Relaxed crystal structures

Ni3N (P6322), relaxed in r2SCAN:
{"group": "P6_322", "cell": {"a": 4.574, "c": 4.238}, "sites": [["N", "2c", "1/3", "2/3", 0.25], ["Ni", "6g", 0.329, 0, 0]]}

TaNi3 (I4/mmm), relaxed in r2SCAN:
{"group": "I4/mmm", "cell": {"a": 3.599, "c": 7.416}, "sites": [["Ta", "2a", 0, 0, 0], ["Ni", "2b", 0, 0, 0.5], ["Ni", "4d", 0, 0.5, 0.25]]}

Ni3P (I-4), relaxed in r2SCAN:
{"group": "I-4", "cell": {"a": 8.866, "c": 4.328}, "sites": [["Ni", "8g", 0.0768, 0.1118, 0.2416], ["Ni", "8g", 0.3656, 0.0327, 0.9764], ["Ni", "8g", 0.1675, 0.2205, 0.7547], ["P", "8g", 0.2851, 0.0487, 0.4809]]}

Ni3P (Pnma), relaxed in r2SCAN:
{"group": "Pnma", "cell": {"a": 6.137, "b": 6.606, "c": 4.28}, "sites": [["Ni", "8d", 0.1737, 0.0598, 0.3828], ["Ni", "4c", 0.0284, 0.25, 0.9053], ["P", "4c", 0.8789, 0.25, 0.4282]]}

Ni3As (I-4), relaxed in r2SCAN:
{"group": "I-4", "cell": {"a": 9.097, "c": 4.524}, "sites": [["Ni", "8g", 0.0734, 0.11, 0.2255], ["Ni", "8g", 0.3635, 0.0347, 0.9733], ["Ni", "8g", 0.1655, 0.2175, 0.7673], ["As", "8g", 0.2847, 0.0494, 0.4786]]}

Ni3P (I-43d), no spin, relaxed in r2SCAN:
{"group": "I-43d", "cell": {"a": 8.967}, "sites": [["Ni", "48e", 0.1206, 0.1771, 0.9644], ["P", "16c", 0.214, 0.214, 0.214]]}
